Relaxed structures: Pnma YScO3(110) on P63mc GaN(10-10)

1 cell of YScO3(110) on 3 of GaN(10-10), with [001] along [0001]; the film is strained by −2.0% and −4.3% in the plane and +2.3% along its normal. The learned potential PET-MAD placed the film on the substrate, for up to three pairs of terminations. DFT then relaxed up to 6 Å on each side of the interface, with the rest of the substrate held and the rest of the film rigid, and the same atoms of each slab alone.

The strained slab of Pnma YScO3(110) alone (48 O, 16 Sc and 16 Y atoms), relaxed in r2SCAN+rVV10:
80
Lattice="0 5.1828 0 -9.5471 0 0 0 0 33.6" pbc="T T F"
O -8.886 1.367 7.241
O -1.072 3.925 7.75
Y -8.526 4.562 7.738
O -6.538 3.376 7.899
Sc -0.581 2.125 8.485
Sc -5.428 4.755 8.678
O -3.945 0.863 8.964
O -7.119 0.254 9.455
Y -2.261 4.655 9.466
O -8.789 3.107 9.704
O -0.381 0.527 9.862
Y -6.784 2.337 9.931
O -2.03 2.618 10.016
O -4.801 3.629 10.191
Sc -3.764 1.925 10.789
Sc -8.499 4.721 10.943
O -2.738 0.339 11.533
O -5.528 1.338 11.705
Y -0.814 1.935 11.766
O -7.045 3.675 11.991
O -8.339 1.095 12.204
O -0.34 3.993 12.322
Y -5.009 4.482 12.385
O -3.144 2.943 12.619
Sc -6.86 2.026 13.247
Sc -2.086 4.616 13.248
O -1.041 1.085 13.848
Y -8.663 4.744 14.103
O -3.838 0.089 14.171
O -5.419 2.984 14.384
O -6.648 0.397 14.477
O -8.245 2.683 14.691
Y -3.405 2.143 14.758
O -1.503 3.674 15.022
Sc -0.443 2.027 15.614
Sc -5.215 4.616 15.616
O -8.928 0.379 16.212
O -2.188 1.371 16.541
Y -7.029 1.907 16.473
O -5.014 1.066 16.846
O -3.784 3.655 16.758
O -6.593 3.963 17.064
Y -1.768 4.492 17.129
O -9.393 2.966 17.384
Sc -3.574 2.026 17.984
Sc -8.347 4.616 17.985
O -7.302 1.085 18.584
Y -5.377 4.744 18.839
O -0.552 0.089 18.907
O -2.133 2.984 19.12
O -3.362 0.397 19.213
O -4.959 2.683 19.427
Y -0.118 2.143 19.494
O -7.764 3.674 19.758
Sc -6.704 2.027 20.351
Sc -1.929 4.616 20.352
O -5.631 0.359 20.971
Y -3.777 1.887 21.214
O -8.454 1.394 21.272
O -0.457 3.676 21.39
O -1.748 1.074 21.614
Y -7.99 4.522 21.835
O -3.265 3.926 21.896
O -6.071 2.935 22.062
Sc -0.296 2.124 22.65
Sc -5.036 4.519 22.8
O -4.002 1.038 23.404
O -6.768 0.026 23.575
O -8.42 3.113 23.735
Y -2.014 4.928 23.675
O -0.008 0.512 23.899
Y -6.538 2.062 24.128
O -1.671 2.845 24.147
O -4.861 3.457 24.639
Sc -3.376 2.165 24.919
Sc -8.213 4.715 25.11
O -2.267 0.789 25.71
O -7.719 1.328 25.849
Y -0.267 1.978 25.843
O -9.449 3.959 26.369

The interface (42 Ga, 42 N, 48 O, 16 Sc and 16 Y atoms), relaxed in r2SCAN+rVV10:
164
Lattice="0 5.1828 0 -9.5471 0 0 0 0 51.2" pbc="T T F"
N -6.364 3.224 6.71
N -3.182 3.224 6.71
N 0.001 3.224 6.71
Ga -6.366 5.015 6.974
Ga -3.183 5.015 6.974
Ga -0.001 5.015 6.974
Ga -7.954 2.605 7.515
Ga -4.772 2.605 7.515
Ga -1.59 2.605 7.515
N -7.957 0.658 7.589
N -4.774 0.658 7.589
N -1.592 0.658 7.589
N -7.955 3.223 9.435
N -4.773 3.223 9.435
N -1.59 3.223 9.435
Ga -7.957 5.163 9.489
Ga -4.774 5.163 9.489
Ga -1.592 5.163 9.489
Ga -9.546 2.606 10.343
Ga -6.364 2.606 10.343
Ga -3.181 2.606 10.343
N -6.367 0.646 10.353
N -3.184 0.646 10.353
N -0.002 0.646 10.353
Ga -6.365 0 12.191
Ga -3.182 0 12.191
Ga 0 0 12.191
N -6.365 3.23 12.191
N -3.182 3.23 12.191
N 0 3.23 12.191
N -7.956 0.639 13.11
N -4.774 0.639 13.11
N -1.591 0.639 13.11
Ga -7.956 2.591 13.11
Ga -4.774 2.591 13.11
Ga -1.591 2.591 13.11
Ga -7.956 0 14.947
Ga -4.774 0 14.947
Ga -1.591 0 14.947
N -7.956 3.23 14.947
N -4.774 3.23 14.947
N -1.591 3.23 14.947
N -6.365 0.639 15.866
N -3.182 0.639 15.866
N 0 0.639 15.866
Ga -6.365 2.591 15.866
Ga -3.182 2.591 15.866
Ga 0 2.591 15.866
Ga -6.365 0 17.703
Ga -3.182 0 17.703
Ga 0 0 17.703
N -6.365 3.23 17.703
N -3.182 3.23 17.703
N 0 3.23 17.703
N -7.956 0.639 18.622
N -4.774 0.639 18.622
N -1.591 0.639 18.622
Ga -7.956 2.591 18.622
Ga -4.774 2.591 18.622
Ga -1.591 2.591 18.622
Ga -8.005 0.009 20.435
Ga -4.742 0.004 20.463
N -7.976 3.245 20.451
N -4.761 3.229 20.468
N -1.591 3.22 20.475
Ga -1.565 5.181 20.483
N -6.395 0.67 21.222
Ga -6.379 2.605 21.343
N -3.14 0.606 21.399
Ga -9.537 2.582 21.372
Ga -3.186 2.552 21.371
N -9.539 0.633 21.456
Ga -6.468 0.038 23.01
N -6.383 3.262 23.179
N -0.025 3.254 23.236
N -3.195 3.147 23.295
Ga -3.15 5.108 23.302
Ga -9.457 0.028 23.404
N -4.846 0.497 23.805
Ga -1.575 2.387 23.886
Ga -4.842 2.321 24.009
Ga -7.962 2.636 24.111
N -7.836 0.722 24.212
N -1.549 0.571 24.287
Y -5.638 4.594 25.708
O -5.375 2.435 25.832
O -7.988 3.455 25.841
O -3.653 0.102 26.207
Sc -1.788 5.177 26.658
Sc -7.533 1.81 26.82
O -6.404 0.271 27.512
O -9.294 1.081 27.473
Y -4.376 1.718 27.755
O -1.109 3.715 27.924
O -2.394 0.988 28.249
Y -8.597 4.369 28.349
O -4.055 3.727 28.401
O -6.865 2.811 28.479
Sc -0.916 1.978 29.106
Sc -5.687 4.419 29.249
O -4.73 0.924 29.827
Y -2.697 4.622 29.961
O -7.472 5.139 30.105
O -9.009 2.884 30.245
O -0.668 0.327 30.377
O -2.292 2.566 30.611
Y -7.03 1.987 30.712
O -5.197 3.492 30.985
Sc -4.063 1.884 31.536
Sc -8.837 4.475 31.535
O -3.018 0.233 32.135
Y -1.093 1.757 32.39
O -5.816 1.229 32.458
O -7.397 3.516 32.672
O -8.625 0.921 32.764
O -0.675 3.818 32.978
Y -5.382 4.357 33.045
O -3.48 2.827 33.309
Sc -7.193 1.884 33.903
Sc -2.42 4.474 33.902
O -1.358 0.939 34.499
Y -9.007 4.594 34.76
O -4.165 5.13 34.829
O -5.761 2.846 35.045
O -6.991 0.252 35.133
Y -3.745 2.009 35.416
O -8.571 2.538 35.352
O -1.824 3.534 35.671
Sc -0.777 1.884 36.272
Sc -5.551 4.475 36.271
O -9.279 0.233 36.871
Y -7.354 1.757 37.126
O -2.53 1.229 37.194
O -4.111 3.516 37.408
O -5.339 0.921 37.5
O -6.936 3.818 37.715
Y -2.096 4.357 37.781
O -0.194 2.827 38.045
Sc -3.907 1.884 38.639
Sc -8.681 4.474 38.638
O -7.611 0.93 39.224
Y -5.694 4.599 39.471
O -0.868 5.141 39.553
O -2.488 2.915 39.745
O -3.703 0.265 39.859
Y -0.513 2.014 40.129
O -5.306 2.538 40.052
O -8.076 3.526 40.391
Sc -7.049 1.88 40.931
Sc -2.262 4.528 41.071
O -5.989 0.246 41.609
Y -4.089 1.864 41.861
O -2.03 1.119 42.027
O -8.776 1.196 42.007
O -0.726 3.545 42.069
O -3.608 3.865 42.455
Y -8.234 4.292 42.549
O -6.409 2.898 42.663
Sc -0.667 1.992 43.221
Sc -5.233 4.63 43.303
O -4.693 1.25 43.958
O -8.802 2.713 44.359
O -7 4.968 44.353
Y -6.806 1.879 44.52

The strained slab of Pnma YScO3(110) alone (48 O, 16 Sc and 16 Y atoms), relaxed in r2SCAN+rVV10:
80
Lattice="0 5.1828 0 -9.5471 0 0 0 0 32" pbc="T T F"
Y -5.938 4.45 6.573
O -3.946 0.105 6.718
O -5.749 2.361 6.724
O -8.055 3.82 7.12
Sc -7.52 2.02 7.778
Sc -2.536 4.582 7.871
O -6.354 0.298 8.423
Y -4.529 1.694 8.541
O -9.152 1.261 8.615
O -2.494 0.945 9.024
O -1.18 3.707 9.063
O -3.982 3.788 9.068
Y -8.658 4.443 9.222
O -6.754 2.825 9.467
Sc -0.946 1.928 10.009
Sc -5.703 4.463 10.154
O -4.687 0.933 10.692
Y -2.697 4.596 10.956
O -7.443 5.119 11.03
O -9.045 2.845 11.22
O -0.715 0.311 11.334
O -2.333 2.538 11.529
Y -7.05 1.998 11.616
O -5.124 3.52 11.857
Sc -4.066 1.876 12.447
Sc -8.839 4.467 12.446
O -3.021 0.225 13.047
Y -1.095 1.749 13.302
O -5.818 1.221 13.37
O -7.399 3.508 13.583
O -8.627 0.913 13.675
O -0.677 3.809 13.89
Y -5.384 4.349 13.957
O -3.482 2.819 14.22
Sc -7.195 1.876 14.815
Sc -2.422 4.466 14.813
O -1.36 0.931 15.41
Y -9.009 4.586 15.671
O -4.168 5.122 15.74
O -6.993 0.244 16.045
O -5.763 2.838 15.957
Y -3.748 2.001 16.328
O -8.573 2.53 16.263
O -1.826 3.526 16.583
Sc -0.78 1.876 17.183
Sc -5.553 4.467 17.183
O -9.282 0.225 17.783
Y -7.356 1.749 18.038
O -2.532 1.221 18.106
O -4.113 3.508 18.319
O -5.341 0.913 18.412
O -6.938 3.809 18.626
Y -2.098 4.349 18.693
O -0.196 2.819 18.957
Sc -8.683 4.466 19.549
Sc -3.909 1.876 19.551
O -7.613 0.922 20.136
Y -5.696 4.591 20.383
O -0.871 5.133 20.464
O -2.49 2.907 20.657
O -3.705 0.257 20.77
Y -0.515 2.006 21.041
O -5.308 2.53 20.964
O -8.078 3.518 21.303
Sc -7.052 1.872 21.842
Sc -2.265 4.52 21.983
O -5.991 0.238 22.521
Y -4.091 1.856 22.773
O -2.033 1.111 22.939
O -8.779 1.188 22.919
O -0.728 3.537 22.981
O -3.61 3.857 23.366
Y -8.236 4.284 23.46
O -6.411 2.89 23.575
Sc -0.67 1.984 24.132
Sc -5.235 4.622 24.214
O -4.695 1.242 24.87
O -8.805 2.705 25.271
O -7.002 4.96 25.265
Y -6.808 1.871 25.431
